Relaxed structures: TiCrC

In TiCrC, one C atom in 9 (9-fold site) was replaced by B or F. All runs used one cell of 27 atoms, in which the atoms and the lattice relaxed.

TiCrC (P-62m), spin-polarized, relaxed in r2SCAN:
{"group": "P-62m", "cell": {"a": 5.887, "c": 3.048}, "sites": [["C", "1a", 0, 0, 0], ["C", "2d", "1/3", "2/3", 0.5], ["Cr", "3g", 0, 0.7516, 0.5], ["Ti", "3f", 0, 0.4095, 0]]}

B substituting for C (9-fold site) in TiCrC (P-62m), 1 in 9, spin-polarized, relaxed in r2SCAN:
{"group": "R3", "cell": {"a": 10.244, "c": 9.147}, "sites": [["B", "3a", 0, 0, 0.4999], ["C", "3a", 0, 0, 0.1676], ["C", "3a", 0, 0, 0.8326], ["C", "9b", 0.0003, 0.6669, 0.6667], ["C", "9b", 0.0004, 0.3335, 0.8333], ["Cr", "9b", 0.0815, 0.5833, 0.167], ["Cr", "9b", 0.0822, 0.832, 0.1669], ["Cr", "9b", 0.0828, 0.8325, 0.833], ["Ti", "9b", 0.1946, 0.4668, 0.3341], ["Ti", "9b", 0.1949, 0.4665, 0.999], ["Ti", "9b", 0.1961, 0.0604, 0]]}

B substituting for C (9-fold site) in TiCrC (P-62m), 1 in 9, spin-polarized, relaxed in PBEsol:
{"group": "R3", "cell": {"a": 10.157, "c": 9.03}, "sites": [["B", "3a", 0, 0, 0.1666], ["C", "3a", 0, 0, 0.4994], ["C", "3a", 0, 0, 0.8342], ["C", "9b", 0.0002, 0.6671, 0.6667], ["C", "9b", 0.0005, 0.3337, 0.5], ["Cr", "9b", 0.082, 0.5835, 0.8338], ["Cr", "9b", 0.0823, 0.8323, 0.8336], ["Cr", "9b", 0.0823, 0.8323, 0.4993], ["Ti", "9b", 0.1931, 0.4654, 0.0012], ["Ti", "9b", 0.1939, 0.4652, 0.6654], ["Ti", "9b", 0.196, 0.0603, 0.6667]]}

B substituting for C (9-fold site) in TiCrC (P-62m), 1 in 9, spin-polarized, relaxed in HSE06:
{"group": "R3", "cell": {"a": 10.24, "c": 9.15}, "sites": [["B", "3a", 0, 0, 0.4998], ["C", "3a", 0, 0, 0.1667], ["C", "3a", 0, 0, 0.8334], ["C", "9b", 0.0003, 0.3335, 0.8333], ["C", "9b", 0.0004, 0.6669, 0.6667], ["Cr", "9b", 0.0805, 0.5828, 0.1668], ["Cr", "9b", 0.0823, 0.8319, 0.167], ["Cr", "9b", 0.0827, 0.5834, 0.4994], ["Ti", "9b", 0.1946, 0.4676, 0.334], ["Ti", "9b", 0.1947, 0.4673, 0.9993], ["Ti", "9b", 0.1953, 0.0597, 0.0001]]}

F substituting for C (9-fold site) in TiCrC (P-62m), 1 in 9, spin-polarized, relaxed in PBEsol:
{"group": "R3", "cell": {"a": 10.241, "c": 8.891}, "sites": [["C", "3a", 0, 0, 0.1692], ["C", "3a", 0, 0, 0.8324], ["C", "9b", 0.0015, 0.6708, 0.9996], ["C", "9b", 0.0021, 0.3338, 0.8335], ["Cr", "9b", 0.0713, 0.5767, 0.1654], ["Cr", "9b", 0.0826, 0.8334, 0.8283], ["Cr", "9b", 0.0827, 0.5837, 0.8394], ["F", "3a", 0, 0, 0.5004], ["Ti", "9b", 0.1846, 0.4578, 0.3372], ["Ti", "9b", 0.1883, 0.454, 0.9954], ["Ti", "9b", 0.1911, 0.0605, 0.0005]]}
